Relaxed structures: K(110) on HfO2(100) (polar orthorhombic hafnia structure)

The metal film is strained to fit the substrate, and the learned potential PET-MAD placed it. DFT then relaxed the substrate's upper half and the film's two nearest planes, with the rest of the film rigid.

The interface (40 Hf, 28 K and 80 O atoms), relaxed in r2SCAN+rVV10:
148
Lattice="5.0179 5.0449 0 -15.0538 10.0897 0 0 0 34.8319" pbc="T T F"
O 0.029 1.264 5.5
O -4.989 6.309 5.5
O 0.029 6.309 5.5
O -10.007 11.354 5.5
O -4.989 11.354 5.5
O -2.546 3.974 5.725
O 2.472 3.974 5.725
O -12.582 9.019 5.725
O -7.564 9.019 5.725
O -2.546 9.019 5.725
Hf 1.206 2.541 6.446
Hf -8.83 7.586 6.446
Hf -3.812 7.586 6.446
Hf 1.206 7.586 6.446
Hf -8.83 12.631 6.446
Hf -6.225 5.145 6.627
Hf -1.207 5.145 6.627
Hf 3.811 5.145 6.627
Hf -11.243 10.19 6.627
Hf -6.225 10.19 6.627
O -2.273 1.667 7.285
O -7.291 6.712 7.285
O -2.273 6.712 7.285
O -12.309 11.757 7.285
O -7.291 11.757 7.285
O -4.897 3.818 7.59
O 0.121 3.818 7.59
O -9.915 8.863 7.59
O -4.897 8.863 7.59
O -9.915 13.908 7.59
O 0.131 1.307 8.073
O -4.887 6.352 8.073
O 0.131 6.352 8.073
O -9.905 11.396 8.073
O -4.887 11.396 8.073
O -2.229 4.288 8.456
O 2.789 4.288 8.456
O -12.265 9.333 8.456
O -7.247 9.333 8.456
O -2.229 9.333 8.456
Hf -1.204 2.564 9.026
Hf -11.24 7.609 9.026
Hf -6.222 7.609 9.026
Hf -1.204 7.609 9.026
Hf -11.24 12.653 9.026
Hf -3.864 5.08 9.335
Hf 1.154 5.08 9.335
Hf -13.9 10.125 9.335
Hf -8.882 10.125 9.335
Hf -3.864 10.125 9.335
O -7.889 6.874 9.875
O -2.871 6.874 9.875
O 2.147 6.874 9.875
O -12.907 11.919 9.875
O -7.889 11.919 9.875
O -5.222 3.781 10.414
O -0.204 3.781 10.414
O -10.24 8.826 10.414
O -5.222 8.826 10.414
O -10.24 13.871 10.414
O -0.204 1.258 10.576
O -5.222 6.303 10.576
O -0.204 6.303 10.576
O -10.24 11.348 10.576
O -5.222 11.348 10.576
O -2.851 4.333 11.098
O 2.16 4.346 11.094
O -12.895 9.381 11.088
O -7.869 9.372 11.098
O -2.857 9.384 11.095
Hf 1.153 2.549 11.637
Hf -8.876 7.593 11.65
Hf -3.864 7.59 11.64
Hf -8.893 12.648 11.648
Hf 1.162 7.592 11.654
Hf -6.207 5.082 11.955
Hf -1.21 5.067 12.002
Hf 3.826 5.087 11.955
Hf -11.257 10.136 11.968
Hf -6.215 10.118 11.97
O -2.226 6.828 12.536
O -12.222 11.903 12.502
O -7.258 11.859 12.543
O -2.243 1.737 12.592
O -7.264 6.781 12.588
O 0.176 3.827 12.941
O -4.852 3.858 12.919
O -9.891 8.887 12.915
O -4.859 8.875 12.926
O -9.882 13.932 12.93
O 0.18 1.307 13.252
O -4.85 6.352 13.297
O 0.134 6.379 13.288
O -9.87 11.386 13.33
O -4.918 11.424 13.315
O 2.829 4.231 13.737
O -7.236 9.246 13.738
O -12.296 9.313 13.743
O -2.213 9.288 13.736
O -2.201 4.245 13.792
Hf -11.262 7.72 14.302
Hf -1.185 7.66 14.303
Hf -11.208 12.681 14.298
Hf -1.026 2.617 14.405
Hf -6.106 7.624 14.396
Hf 1.293 5.21 14.452
Hf -8.799 10.117 14.49
Hf -3.781 10.221 14.463
Hf -3.848 5.099 14.563
Hf -13.975 10.174 14.604
O -2.392 6.473 15.332
O -7.676 6.636 15.314
O 2.452 6.612 15.308
O -12.466 11.509 15.272
O -7.591 11.604 15.294
O -4.931 3.67 15.502
O -9.962 8.829 15.5
O -4.967 9.03 15.501
O -9.959 13.726 15.543
O 0.137 4.048 15.553
K -1.258 5.276 17.503
K 1.774 2.271 17.555
K -8.854 7.678 17.591
K -8.579 12.629 17.586
K 3.313 5.88 17.673
K -5.59 4.401 17.884
K -4.591 8.256 17.899
K -10.696 10.111 21.307
K -3.399 2.863 21.52
K -6.36 10.767 21.489
K 0.847 3.662 21.668
K -7.077 6.443 21.715
K -2.681 7.138 21.716
K -9.911 14.437 21.652
K -1.452 1.259 25.532
K -5.036 4.862 25.532
K -0.735 5.583 25.532
K -8.62 8.466 25.532
K -4.319 9.186 25.532
K -12.204 12.069 25.532
K -7.903 12.79 25.532
K -3.244 3.06 29.28
K 1.057 3.781 29.28
K -6.828 6.664 29.28
K -2.527 7.385 29.28
K -10.412 10.267 29.28
K -6.111 10.988 29.28
K -9.695 14.592 29.28

The strained film alone (28 K atoms), relaxed in r2SCAN+rVV10:
28
Lattice="5.0179 5.0449 0 -15.0538 10.0897 0 0 0 34.8319" pbc="T T F"
K -1.155 5.211 17.736
K -9.023 8.019 17.719
K -12.788 11.82 17.707
K -8.404 12.457 17.729
K -5.489 4.488 17.826
K 3.17 5.932 17.766
K -4.708 8.683 17.808
K -10.664 10.088 21.506
K -3.454 2.873 21.598
K 0.833 3.612 21.605
K -7.072 6.473 21.629
K -2.738 7.18 21.623
K -6.355 10.794 21.561
K -9.923 14.413 21.61
K -1.452 1.259 25.532
K -5.036 4.862 25.532
K -0.735 5.583 25.532
K -8.62 8.466 25.532
K -4.319 9.186 25.532
K -12.204 12.069 25.532
K -7.903 12.79 25.532
K -3.244 3.06 29.28
K 1.057 3.781 29.28
K -6.828 6.664 29.28
K -2.527 7.385 29.28
K -10.412 10.267 29.28
K -6.111 10.988 29.28
K -9.695 14.592 29.28

The substrate's slab alone (40 Hf and 80 O atoms), relaxed in r2SCAN+rVV10:
120
Lattice="5.0179 5.0449 0 -15.0538 10.0897 0 0 0 34.8319" pbc="T T F"
O 0.029 1.264 5.5
O -4.989 6.309 5.5
O 0.029 6.309 5.5
O -10.007 11.354 5.5
O -4.989 11.354 5.5
O -2.546 3.974 5.725
O 2.472 3.974 5.725
O -12.582 9.019 5.725
O -7.564 9.019 5.725
O -2.546 9.019 5.725
Hf 1.206 2.541 6.446
Hf -8.83 7.586 6.446
Hf -3.812 7.586 6.446
Hf 1.206 7.586 6.446
Hf -8.83 12.631 6.446
Hf -6.225 5.145 6.627
Hf -1.207 5.145 6.627
Hf 3.811 5.145 6.627
Hf -11.243 10.19 6.627
Hf -6.225 10.19 6.627
O -2.273 1.667 7.285
O -7.291 6.712 7.285
O -2.273 6.712 7.285
O -12.309 11.757 7.285
O -7.291 11.757 7.285
O -4.897 3.818 7.59
O 0.121 3.818 7.59
O -9.915 8.863 7.59
O -4.897 8.863 7.59
O -9.915 13.908 7.59
O 0.131 1.307 8.073
O -4.887 6.352 8.073
O 0.131 6.352 8.073
O -9.905 11.396 8.073
O -4.887 11.396 8.073
O -2.229 4.288 8.456
O 2.789 4.288 8.456
O -12.265 9.333 8.456
O -7.247 9.333 8.456
O -2.229 9.333 8.456
Hf -1.204 2.564 9.026
Hf -11.24 7.609 9.026
Hf -6.222 7.609 9.026
Hf -1.204 7.609 9.026
Hf -11.24 12.653 9.026
Hf -3.864 5.08 9.335
Hf 1.154 5.08 9.335
Hf -13.9 10.125 9.335
Hf -8.882 10.125 9.335
Hf -3.864 10.125 9.335
O -7.889 6.874 9.875
O -2.871 6.874 9.875
O 2.147 6.874 9.875
O -12.907 11.919 9.875
O -7.889 11.919 9.875
O -5.222 3.781 10.414
O -0.204 3.781 10.414
O -10.24 8.826 10.414
O -5.222 8.826 10.414
O -10.24 13.871 10.414
O -0.204 1.258 10.576
O -5.222 6.303 10.576
O -0.204 6.303 10.576
O -10.24 11.348 10.576
O -5.222 11.348 10.576
O -2.855 4.322 11.085
O 2.162 4.322 11.085
O -12.891 9.367 11.085
O -7.873 9.367 11.085
O -2.855 9.367 11.085
Hf 1.156 2.553 11.652
Hf -8.88 7.598 11.652
Hf -3.862 7.598 11.652
Hf 1.156 7.598 11.652
Hf -8.88 12.642 11.652
Hf -6.224 5.077 11.956
Hf -1.206 5.077 11.956
Hf 3.812 5.077 11.956
Hf -11.242 10.121 11.956
Hf -6.224 10.121 11.956
O -2.235 1.749 12.531
O -7.253 6.793 12.531
O -2.235 6.793 12.531
O -12.271 11.838 12.531
O -7.253 11.838 12.531
O -4.885 3.827 12.91
O 0.133 3.827 12.91
O -9.903 8.872 12.91
O -4.885 8.872 12.91
O -9.903 13.917 12.91
O 0.119 1.291 13.398
O -4.899 6.336 13.398
O 0.119 6.336 13.398
O -9.917 11.381 13.398
O -4.899 11.381 13.398
O -2.277 4.177 13.69
O 2.741 4.177 13.69
O -12.313 9.222 13.69
O -7.295 9.222 13.69
O -2.277 9.222 13.69
Hf -1.208 2.615 14.357
Hf -11.244 7.66 14.357
Hf -6.226 7.66 14.357
Hf -1.208 7.66 14.357
Hf -11.244 12.704 14.357
Hf -3.812 5.057 14.536
Hf 1.206 5.057 14.536
Hf -13.848 10.101 14.536
Hf -8.83 10.101 14.536
Hf -3.812 10.101 14.536
O -7.561 6.487 15.259
O -2.543 6.487 15.259
O 2.475 6.487 15.259
O -12.579 11.532 15.259
O -7.561 11.532 15.259
O -4.991 3.782 15.482
O 0.027 3.782 15.482
O -10.009 8.827 15.482
O -4.991 8.827 15.482
O -10.009 13.872 15.482

The strained film alone (28 K atoms), relaxed in r2SCAN+rVV10:
28
Lattice="5.0179 5.0449 0 -15.0538 10.0897 0 0 0 34.8319" pbc="T T F"
K -1.325 1.253 17.47
K -4.909 4.857 17.47
K -0.608 5.577 17.47
K -8.493 8.46 17.47
K -4.192 9.181 17.47
K -12.078 12.064 17.47
K -7.777 12.784 17.47
K -3.116 3.079 21.333
K 1.185 3.8 21.333
K -6.7 6.683 21.333
K -2.399 7.403 21.333
K -10.284 10.286 21.333
K -5.983 11.007 21.333
K -9.568 14.61 21.333
K -1.325 1.271 25.112
K -4.909 4.875 25.112
K -0.608 5.595 25.112
K -8.493 8.478 25.112
K -4.192 9.199 25.112
K -12.078 12.082 25.112
K -7.777 12.802 25.112
K -3.117 3.073 28.861
K 1.184 3.794 28.861
K -6.701 6.677 28.861
K -2.4 7.397 28.861
K -10.286 10.28 28.861
K -5.984 11.001 28.861
K -9.569 14.604 28.861
